Relaxed crystal structures

Bi2GeSe4 (R3m), relaxed in r2SCAN+rVV10:
{"group": "R3m", "cell": {"a": 4.068, "c": 39.996}, "sites": [["Bi", "3a", 0, 0, 0], ["Bi", "3a", 0, 0, 0.4317], ["Ge", "3a", 0, 0, 0.5709], ["Se", "3a", 0, 0, 0.1378], ["Se", "3a", 0, 0, 0.2927], ["Se", "3a", 0, 0, 0.7147], ["Se", "3a", 0, 0, 0.8736]]}
